Relaxed structures from a DFT study of RuCp2 adsorbed on fluorinated α-Al2O3(0001), with 15.3 bridging F per nm²

They can include metastable forms and reference structures, such as a clean host or a free molecule. Learned potentials proposed many of the starting structures, and made any amorphous part.

A slab (Al42C10F42H10O42Ru), relaxed in r2SCAN+rVV10 with the first 28 atoms held:
147
Lattice="12.5758 0 0 -6.2879 10.891 0 0 0 27" pbc="T T F"
F 10.91 0.639 5
F 1.387 1.123 5.001
F 3.873 1.349 5.001
F 6.419 2.195 5.001
F 9.472 2.679 5
F -0.618 2.905 5
F 1.928 3.751 5
F 4.981 4.235 5
F 7.466 4.461 5
F -2.563 5.307 5
F 0.489 5.791 5
F 2.975 6.017 5
F 5.521 6.863 5
F -4.002 7.347 5
F -1.516 7.573 5
F 1.03 8.419 5.001
F 4.082 8.903 5
F 6.568 9.129 5
F -3.462 9.975 5
F -0.409 10.459 5
F 2.077 10.684 5
Al 5.391 1.038 5.824
Al 0.899 2.593 5.824
Al 8.984 4.149 5.824
Al 4.492 5.705 5.824
Al 0.001 7.261 5.824
Al -4.49 8.817 5.824
Al 3.594 10.373 5.824
Al 2.696 0.519 6.153
Al 10.78 2.075 6.152
Al 6.289 3.631 6.153
Al 1.797 5.186 6.152
Al -2.694 6.742 6.152
Al 5.39 8.298 6.152
Al 0.899 9.854 6.153
O 4.28 0.076 7.066
O 6.778 0.556 7.066
O 9.605 0.924 7.066
O -0.212 1.632 7.065
O 2.287 2.112 7.066
O 5.114 2.48 7.066
O 7.873 3.188 7.066
O 10.371 3.668 7.064
O 0.622 4.036 7.065
O 3.382 4.744 7.066
O 5.88 5.224 7.066
O 8.706 5.592 7.065
O -1.11 6.3 7.065
O 1.389 6.78 7.065
O 4.215 7.147 7.066
O 6.975 7.856 7.065
O -3.103 8.336 7.065
O -0.276 8.704 7.066
O 2.483 9.412 7.066
O 4.982 9.891 7.066
O -4.767 10.259 7.066
Al 0.001 0 7.88
Al 8.085 1.556 7.882
Al 3.594 3.112 7.881
Al -0.897 4.668 7.88
Al 7.187 6.224 7.88
Al 2.696 7.779 7.88
Al -1.795 9.335 7.881
Al 5.391 1.037 8.426
Al 0.899 2.593 8.425
Al 8.983 4.149 8.424
Al 4.493 5.705 8.426
Al 0.001 7.261 8.425
Al -4.49 8.817 8.425
Al 3.594 10.372 8.426
O 8.362 0.112 9.242
O 11.189 0.482 9.241
O 1.113 0.961 9.241
O 3.87 1.669 9.242
O 6.697 2.038 9.243
O 9.196 2.516 9.239
O -0.62 3.225 9.24
O 2.206 3.594 9.241
O 4.706 4.073 9.242
O 7.464 4.78 9.242
O -2.286 5.151 9.237
O 0.215 5.628 9.24
O 2.972 6.336 9.241
O 5.8 6.706 9.242
O 8.299 7.184 9.24
O -1.52 7.893 9.239
O 1.308 8.262 9.241
O 3.808 8.74 9.242
O 6.565 9.448 9.241
O -3.184 9.818 9.241
O -0.683 10.296 9.242
Al 2.696 0.518 10.163
Al 10.779 2.075 10.157
Al 6.289 3.631 10.162
Al 1.798 5.185 10.16
Al -2.694 6.742 10.157
Al 5.391 8.298 10.163
Al 0.899 9.853 10.165
Al 0.001 0 10.475
Al 8.086 1.554 10.478
Al 3.595 3.112 10.476
Al -0.897 4.67 10.475
Al 7.188 6.224 10.476
Al 2.697 7.781 10.476
Al -1.795 9.336 10.476
F 7.056 0.4 11.31
F 9.603 1.245 11.309
F -0.483 1.473 11.307
F 2.565 1.957 11.31
F 5.109 2.799 11.311
F 7.602 3.025 11.311
F -1.933 3.516 11.297
F 0.616 4.357 11.311
F 3.107 4.581 11.31
F 6.161 5.069 11.311
F 8.704 5.911 11.31
F -1.381 6.143 11.3
F 1.666 6.624 11.308
F 4.211 7.465 11.31
F 6.703 7.692 11.31
F -2.829 8.181 11.306
F -0.281 9.017 11.31
F 2.21 9.247 11.31
F 5.26 9.737 11.31
F -4.773 10.578 11.31
F -2.282 10.803 11.311
H 9.221 3.833 13.394
H 0.342 6.285 13.387
H -0.867 2.784 13.55
H -2.161 7.292 13.555
C 9.766 3.619 14.3
C -0.205 6.482 14.294
C -1.492 3.07 14.38
C -1.526 7.022 14.384
Ru -1.501 5.047 15.305
C 9.297 3.832 15.633
C 0.274 6.27 15.623
C -1.148 2.946 15.761
C -1.86 7.143 15.767
H 8.335 4.234 15.908
H 1.241 5.875 15.893
H -0.22 2.559 16.151
H -2.79 7.522 16.163
C 10.323 3.416 16.535
C -0.748 6.678 16.534
H 10.272 3.449 17.613
H -0.689 6.644 17.61

A slab (Al42C10F42H10O42Ru), relaxed in r2SCAN+rVV10 with the first 28 atoms held:
147
Lattice="12.5758 0 0 -6.2879 10.891 0 0 0 27" pbc="T T F"
F 10.91 0.639 5
F 1.387 1.123 5.001
F 3.873 1.349 5.001
F 6.419 2.195 5.001
F 9.472 2.679 5
F -0.618 2.905 5
F 1.928 3.751 5
F 4.981 4.235 5
F 7.466 4.461 5
F -2.563 5.307 5
F 0.489 5.791 5
F 2.975 6.017 5
F 5.521 6.863 5
F -4.002 7.347 5
F -1.516 7.573 5
F 1.03 8.419 5.001
F 4.082 8.903 5
F 6.568 9.129 5
F -3.462 9.975 5
F -0.409 10.459 5
F 2.077 10.684 5
Al 5.391 1.038 5.824
Al 0.899 2.593 5.824
Al 8.984 4.149 5.824
Al 4.492 5.705 5.824
Al 0.001 7.261 5.824
Al -4.49 8.817 5.824
Al 3.594 10.373 5.824
Al 2.696 0.519 6.153
Al 10.78 2.075 6.153
Al 6.289 3.631 6.153
Al 1.797 5.186 6.152
Al -2.694 6.742 6.153
Al 5.391 8.298 6.152
Al 0.899 9.854 6.153
O 4.28 0.076 7.066
O 6.779 0.557 7.066
O 9.605 0.924 7.066
O -0.212 1.632 7.066
O 2.287 2.112 7.066
O 5.114 2.48 7.066
O 7.873 3.188 7.066
O 10.372 3.668 7.066
O 0.622 4.035 7.066
O 3.382 4.743 7.065
O 5.88 5.223 7.066
O 8.707 5.591 7.066
O -1.11 6.3 7.066
O 1.389 6.78 7.065
O 4.215 7.147 7.065
O 6.975 7.856 7.066
O -3.102 8.336 7.066
O -0.276 8.703 7.066
O 2.483 9.412 7.066
O 4.982 9.892 7.065
O -4.767 10.259 7.066
Al 0.002 0 7.881
Al 8.085 1.556 7.881
Al 3.594 3.112 7.881
Al -0.897 4.668 7.881
Al 7.187 6.224 7.882
Al 2.696 7.779 7.881
Al -1.795 9.335 7.883
Al 5.391 1.038 8.426
Al 0.899 2.592 8.426
Al 8.984 4.15 8.427
Al 4.493 5.704 8.425
Al 0.001 7.261 8.426
Al -4.489 8.816 8.426
Al 3.594 10.373 8.425
O 8.362 0.114 9.241
O 11.189 0.482 9.242
O 1.113 0.961 9.242
O 3.87 1.668 9.242
O 6.697 2.038 9.243
O 9.197 2.517 9.243
O -0.621 3.224 9.243
O 2.206 3.594 9.242
O 4.706 4.072 9.242
O 7.464 4.78 9.244
O -2.285 5.15 9.243
O 0.214 5.628 9.24
O 2.973 6.335 9.24
O 5.801 6.705 9.239
O 8.3 7.185 9.243
O -1.518 7.892 9.243
O 1.308 8.261 9.241
O 3.808 8.741 9.239
O 6.566 9.448 9.24
O -3.183 9.817 9.243
O -0.683 10.297 9.243
Al 2.696 0.517 10.165
Al 10.78 2.074 10.164
Al 6.289 3.631 10.165
Al 1.798 5.185 10.159
Al -2.693 6.743 10.165
Al 5.393 8.298 10.155
Al 0.9 9.854 10.16
Al 0.001 0 10.476
Al 8.085 1.557 10.477
Al 3.594 3.11 10.476
Al -0.897 4.667 10.477
Al 7.188 6.224 10.48
Al 2.697 7.78 10.477
Al -1.794 9.335 10.48
F 7.06 0.4 11.313
F 9.6 1.242 11.312
F -0.485 1.467 11.312
F 2.565 1.957 11.311
F 5.108 2.799 11.312
F 7.599 3.025 11.312
F -1.925 3.512 11.312
F 0.619 4.355 11.311
F 3.109 4.58 11.31
F 6.155 5.07 11.311
F 8.703 5.91 11.312
F -1.379 6.137 11.312
F 1.666 6.622 11.303
F 4.215 7.461 11.297
F 6.701 7.695 11.309
F -2.822 8.18 11.312
F -0.276 9.02 11.309
F 2.214 9.251 11.305
F 5.259 9.735 11.309
F -4.773 10.577 11.311
F -2.281 10.804 11.311
H 3.997 5.923 13.299
H 0.559 7.34 13.351
H 4.982 8.423 13.6
H 1.575 9.819 13.707
C 4.186 6.425 14.234
C 0.797 7.801 14.297
C 4.71 7.746 14.394
C 1.33 9.113 14.485
Ru 2.729 7.651 15.307
C 3.972 5.876 15.535
C 0.613 7.21 15.584
H 3.588 4.891 15.752
H 0.22 6.225 15.779
C 4.821 8.01 15.793
C 1.475 9.333 15.889
H 5.188 8.921 16.239
H 1.848 10.232 16.355
C 4.365 6.854 16.499
C 1.031 8.157 16.569
H 4.327 6.74 17.571
H 1.012 8.012 17.638

A slab (Al42C10F42H10O42Ru), relaxed in r2SCAN+rVV10 with the first 28 atoms held:
147
Lattice="12.5758 0 0 -6.2879 10.891 0 0 0 27" pbc="T T F"
F 10.91 0.639 5
F 1.387 1.123 5.001
F 3.873 1.349 5.001
F 6.419 2.195 5.001
F 9.472 2.679 5
F -0.618 2.905 5
F 1.928 3.751 5
F 4.981 4.235 5
F 7.466 4.461 5
F -2.563 5.307 5
F 0.489 5.791 5
F 2.975 6.017 5
F 5.521 6.863 5
F -4.002 7.347 5
F -1.516 7.573 5
F 1.03 8.419 5.001
F 4.082 8.903 5
F 6.568 9.129 5
F -3.462 9.975 5
F -0.409 10.459 5
F 2.077 10.684 5
Al 5.391 1.038 5.824
Al 0.899 2.593 5.824
Al 8.984 4.149 5.824
Al 4.492 5.705 5.824
Al 0.001 7.261 5.824
Al -4.49 8.817 5.824
Al 3.594 10.373 5.824
Al 2.696 0.519 6.153
Al 10.78 2.075 6.152
Al 6.289 3.631 6.153
Al 1.797 5.186 6.152
Al -2.694 6.742 6.152
Al 5.391 8.298 6.152
Al 0.899 9.854 6.152
O 4.28 0.076 7.066
O 6.778 0.556 7.066
O 9.605 0.924 7.066
O -0.212 1.632 7.066
O 2.287 2.112 7.066
O 5.114 2.48 7.066
O 7.873 3.188 7.066
O 10.371 3.667 7.066
O 0.622 4.035 7.066
O 3.382 4.744 7.066
O 5.88 5.223 7.066
O 8.707 5.591 7.066
O -1.11 6.299 7.065
O 1.388 6.779 7.065
O 4.215 7.147 7.065
O 6.975 7.856 7.065
O -3.102 8.336 7.066
O -0.276 8.703 7.066
O 2.483 9.412 7.065
O 4.982 9.891 7.065
O -4.767 10.259 7.066
Al 0.001 0 7.88
Al 8.085 1.556 7.881
Al 3.594 3.112 7.881
Al -0.897 4.668 7.88
Al 7.187 6.223 7.881
Al 2.696 7.779 7.88
Al -1.795 9.335 7.881
Al 5.39 1.038 8.425
Al 0.899 2.593 8.426
Al 8.983 4.149 8.427
Al 4.492 5.705 8.425
Al 0 7.26 8.425
Al -4.489 8.816 8.425
Al 3.594 10.373 8.425
O 8.362 0.113 9.24
O 11.189 0.482 9.241
O 1.113 0.961 9.242
O 3.87 1.668 9.242
O 6.697 2.038 9.243
O 9.197 2.516 9.243
O -0.621 3.223 9.242
O 2.206 3.594 9.242
O 4.705 4.073 9.242
O 7.463 4.779 9.243
O -2.285 5.15 9.242
O 0.214 5.628 9.24
O 2.972 6.336 9.239
O 5.8 6.705 9.239
O 8.299 7.184 9.242
O -1.52 7.891 9.241
O 1.308 8.261 9.239
O 3.808 8.741 9.239
O 6.566 9.448 9.24
O -3.183 9.817 9.242
O -0.684 10.296 9.241
Al 2.697 0.518 10.165
Al 10.78 2.073 10.164
Al 6.289 3.63 10.164
Al 1.798 5.186 10.159
Al -2.694 6.742 10.164
Al 5.393 8.297 10.157
Al 0.9 9.853 10.156
Al 0.002 0 10.475
Al 8.085 1.555 10.476
Al 3.594 3.111 10.476
Al -0.898 4.666 10.475
Al 7.187 6.224 10.479
Al 2.695 7.781 10.476
Al -1.796 9.334 10.478
F 7.056 0.398 11.311
F 9.599 1.24 11.312
F -0.486 1.466 11.312
F 2.566 1.957 11.311
F 5.108 2.798 11.311
F 7.599 3.022 11.312
F -1.926 3.511 11.311
F 0.617 4.356 11.311
F 3.108 4.58 11.312
F 6.157 5.069 11.311
F 8.703 5.909 11.31
F -1.38 6.135 11.311
F 1.665 6.623 11.305
F 4.213 7.462 11.3
F 6.7 7.694 11.308
F -2.823 8.179 11.311
F -0.277 9.017 11.302
F 2.211 9.252 11.306
F 5.258 9.736 11.307
F -4.772 10.577 11.31
F -2.279 10.804 11.31
H 0.191 7.175 13.275
H 3.78 6.322 13.526
H 4.189 8.998 13.509
H 0.619 9.815 13.648
C 0.27 7.677 14.226
C 3.843 6.963 14.391
C 4.061 8.376 14.382
C 0.493 9.075 14.423
Ru 2.137 7.959 15.321
C 0.159 7.063 15.511
H -0.017 6.015 15.7
C 4.09 8.827 15.737
C 3.736 6.543 15.752
C 0.519 9.323 15.83
H 3.575 5.531 16.091
H 4.24 9.845 16.063
H 0.665 10.283 16.302
C 0.312 8.08 16.502
C 3.89 7.694 16.584
H 0.274 7.935 17.57
H 3.863 7.707 17.662

The free adsorbate (C10H10Ru), relaxed in r2SCAN+rVV10:
21
C10H10Ru
Ru 0 0 -0.001
C -1.461 1.503 0.588
C -1.244 1.588 -0.822
C 0.131 1.911 -1.039
C 0.764 2.025 0.237
C -0.22 1.774 1.242
H -2.398 1.28 1.073
H -1.989 1.441 -1.588
H 0.606 2.049 -1.997
H 1.801 2.265 0.411
H -0.055 1.79 2.308
C -0.395 -1.925 -0.941
C -0.671 -2.02 0.458
C 0.541 -1.756 1.167
C 1.566 -1.498 0.206
C 0.988 -1.602 -1.096
H -1.104 -2.076 -1.739
H -1.626 -2.255 0.901
H 0.661 -1.757 2.238
H 2.598 -1.27 0.426
H 1.507 -1.467 -2.033
